Relaxed point defects in NdCu3Ni4O12 (Im-3)

Each is one defect in a periodic cell, named by the atoms that it adds and removes. Nearby atoms may have rearranged, and its site needn't be the most stable one. Unless it was free, the lattice is the bulk crystal's, which may come from another functional.

One O vacancy (Cu12Nd4Ni16O47, net moment 16 μB), relaxed in r2SCAN:
79
Lattice="7.1943 7.1943 0 0 -7.1943 7.1943 7.1943 0 -7.1943" pbc="T T T"
O 10.874 2.389 -5.816
O 10.808 4.865 -5.822
Ni 9.095 1.796 -5.419
Ni 12.61 5.424 -5.392
O 7.194 -1.062 -5.043
O 8.557 3.528 -4.852
O 13.041 3.609 -4.835
Cu 7.194 -3.598 -3.574
Cu 3.626 -0.018 -3.594
Cu 10.762 -0.018 -3.594
O 4.94 1.302 -3.629
O 9.449 1.302 -3.629
O 12 1.38 -3.608
Cu 7.194 3.576 -3.59
Nd 10.8 3.603 -3.591
O 9.551 5.82 -3.59
O 12.058 5.797 -3.577
Cu 7.194 0.014 -3.529
O 8.576 3.607 -2.349
O 13.012 3.592 -2.328
O 7.194 -1.297 -2.152
O 7.194 1.284 -2.195
Ni 5.409 -1.825 -1.769
Ni 8.979 -1.825 -1.769
Ni 5.404 1.804 -1.778
Ni 8.985 1.804 -1.778
Ni 12.578 1.789 -1.794
Ni 9.003 5.389 -1.805
O 10.779 2.342 -1.367
O 10.796 4.844 -1.373
O 2.246 -0.021 -1.267
O 12.143 -0.021 -1.267
O 4.986 -0.024 -1.242
O 9.403 -0.024 -1.242
O 5.958 -5.019 0.047
O 8.43 -5.019 0.047
Cu 7.194 -3.624 0.04
O 5.939 -2.255 0.017
O 8.45 -2.255 0.017
Cu 3.609 -0.01 -0.005
Nd 7.194 -0.015 0.011
Cu 10.78 -0.01 -0.005
O 5.953 2.226 0.026
O 8.436 2.226 0.026
Cu 3.637 3.61 -0.002
Cu 7.194 3.599 0.011
Cu 10.752 3.61 -0.002
O 5.939 4.966 -0.011
O 8.449 4.966 -0.011
O 2.219 0.025 1.226
O 12.17 0.025 1.226
O 4.968 0.015 1.26
O 9.421 0.015 1.26
O 3.515 -4.805 1.378
O 3.581 -2.329 1.372
Ni 5.294 -5.398 1.775
Ni 1.778 -1.77 1.803
Ni 5.39 -1.812 1.807
Ni 8.999 -1.812 1.807
Ni 5.416 1.802 1.81
Ni 8.973 1.802 1.81
O 7.194 -1.278 2.239
O 7.194 1.234 2.23
O 5.832 -3.667 2.342
O 1.347 -3.585 2.359
O 2.388 -5.814 3.587
Nd 3.589 -3.591 3.603
O 2.331 -1.397 3.617
O 4.838 -1.375 3.604
Cu 7.194 -0.012 3.595
O 5.813 -3.587 4.845
O 1.377 -3.602 4.866
O 7.194 1.256 4.948
O 7.194 -1.256 4.967
Ni 1.81 -5.406 5.401
Ni 5.386 -1.806 5.389
O 3.609 -4.852 5.828
O 3.593 -2.35 5.821
Nd 7.194 -0.037 7.099
